Relaxed point defects in Cu2MgSnSe4 (I-4)

Each is one defect in a periodic cell, named by the atoms that it adds and removes. Nearby atoms may have rearranged, and its site needn't be the most stable one. Unless it was free, the lattice is the bulk crystal's, which may come from another functional.

One Mg vacancy (Cu16Mg7Se32Sn8), relaxed in r2SCAN:
63
Lattice="-11.508 0 0 0 -11.508 0 17.262 17.262 11.5976" pbc="T T T"
Mg -8.626 -8.649 0.009
Cu 0 -5.754 0
Mg -2.882 -2.859 0.009
Cu -5.754 0 0
Cu 0 0 0.029
Se -7.051 -7.184 1.442
Se -1.297 -7.209 1.445
Se -4.457 -4.324 1.442
Se 1.297 -4.299 1.445
Se -7.069 -1.422 1.447
Se -4.439 1.422 1.447
Se -1.304 -1.438 1.463
Se 1.304 1.438 1.463
Sn -2.865 -5.752 2.91
Sn 2.865 -5.756 2.91
Cu -5.749 -2.859 2.898
Cu -5.759 2.859 2.898
Cu 0.081 -2.813 2.961
Sn 2.806 -0.066 2.969
Sn -2.806 0.066 2.969
Cu -0.081 2.813 2.961
Se -1.435 -4.16 4.365
Se 4.306 -4.159 4.362
Se -4.292 -1.564 4.355
Se 4.292 1.564 4.355
Se -4.306 4.159 4.362
Se 1.435 4.16 4.365
Se 1.322 -1.461 4.481
Se -1.322 1.461 4.481
Cu 2.81 -2.825 5.738
Cu -2.81 2.825 5.738
Mg 5.754 0 5.79
Mg 0 5.754 5.808
Mg 5.754 5.754 5.799
Cu 2.825 2.81 5.86
Cu 8.683 8.698 5.86
Se 1.461 1.322 7.116
Se 10.047 10.186 7.116
Se 7.348 1.435 7.232
Se 4.159 4.306 7.236
Se 9.944 4.292 7.242
Se 1.564 7.216 7.242
Se 7.349 7.202 7.236
Se 4.16 10.073 7.232
Sn 11.574 2.806 8.629
Sn 11.442 8.702 8.629
Cu 8.695 11.427 8.637
Cu 2.813 11.589 8.637
Sn 5.756 2.865 8.688
Cu 8.649 5.749 8.7
Cu 2.859 5.759 8.7
Sn 5.752 8.643 8.688
Se 12.946 10.204 10.134
Se 10.07 12.812 10.134
Se 12.93 4.439 10.15
Se 7.184 4.457 10.156
Se 4.324 7.051 10.156
Se 10.086 7.069 10.15
Se 7.209 10.211 10.153
Se 4.299 12.805 10.153
Mg 14.366 8.626 11.588
Cu 11.508 11.508 11.568
Mg 8.649 14.39 11.588
